Relaxed surfaces of Au7Hf2Y (P4/nmm)

Miller indices refer to the conventional cell with roughly a = 3.6 Å, c = 29.4 Å. A slab's termination, or an adsorbate's site, needn't be the most stable one. Unless it was free, the lattice is the bulk crystal's, which may come from another functional.

A (001) slab (14 Au, 4 Hf and 2 Y atoms), relaxed in r2SCAN:
20
Lattice="3.5978 0 0 0 3.5978 0 0 0 43.1615" pbc="T T F"
Au 2.698 2.698 7.768
Au 0.899 0.899 9.013
Hf 2.698 2.698 10.467
Au 0.899 0.899 11.888
Au 2.698 2.698 13.373
Y 0.899 0.899 14.937
Au 2.698 2.698 16.522
Au 0.899 0.899 18.009
Hf 2.698 2.698 19.4
Au 0.899 0.899 20.873
Au 2.698 2.698 22.289
Hf 0.899 0.899 23.762
Au 2.698 2.698 25.153
Au 0.899 0.899 26.639
Y 2.698 2.698 28.224
Au 0.899 0.899 29.788
Au 2.698 2.698 31.274
Hf 0.899 0.899 32.695
Au 2.698 2.698 34.149
Au 0.899 0.899 35.393

A (001) slab with O added as an adsorbate (28 Au, 8 Hf, 1 O and 4 Y atoms), relaxed in r2SCAN with the first 34 atoms held:
41
Lattice="3.5978 3.5978 0 -3.5978 3.5978 0 0 0 43.1615" pbc="T T F"
Au -0.899 2.698 6.518
Au 2.698 2.698 6.518
Au 0.899 0.899 7.763
Au 0.899 4.497 7.763
Hf -0.899 2.698 9.217
Hf 2.698 2.698 9.217
Au 0.899 0.899 10.638
Au 0.899 4.497 10.638
Au -0.899 2.698 12.123
Au 2.698 2.698 12.123
Y 0.899 0.899 13.687
Y 0.899 4.497 13.687
Au -0.899 2.698 15.272
Au 2.698 2.698 15.272
Au 0.899 0.899 16.759
Au 0.899 4.497 16.759
Hf -0.899 2.698 18.15
Hf 2.698 2.698 18.15
Au 0.899 0.899 19.623
Au 0.899 4.497 19.623
Au -0.899 2.698 21.039
Au 2.698 2.698 21.039
Hf 0.899 0.899 22.512
Hf 0.899 4.497 22.512
Au -0.899 2.698 23.903
Au 2.698 2.698 23.903
Au 0.899 0.899 25.389
Au 0.899 4.497 25.389
Y -0.899 2.698 26.974
Y 2.698 2.698 26.974
Au 0.899 0.899 28.538
Au 0.899 4.497 28.538
Au -0.899 2.698 30.024
Au 2.698 2.698 30.024
Hf 0.899 0.926 31.436
Hf 0.899 4.471 31.436
Au -1.121 2.698 32.861
Au -0.678 6.296 32.861
Au 0.899 1.051 34.16
Au 0.899 4.346 34.16
O 0.899 2.698 35.333
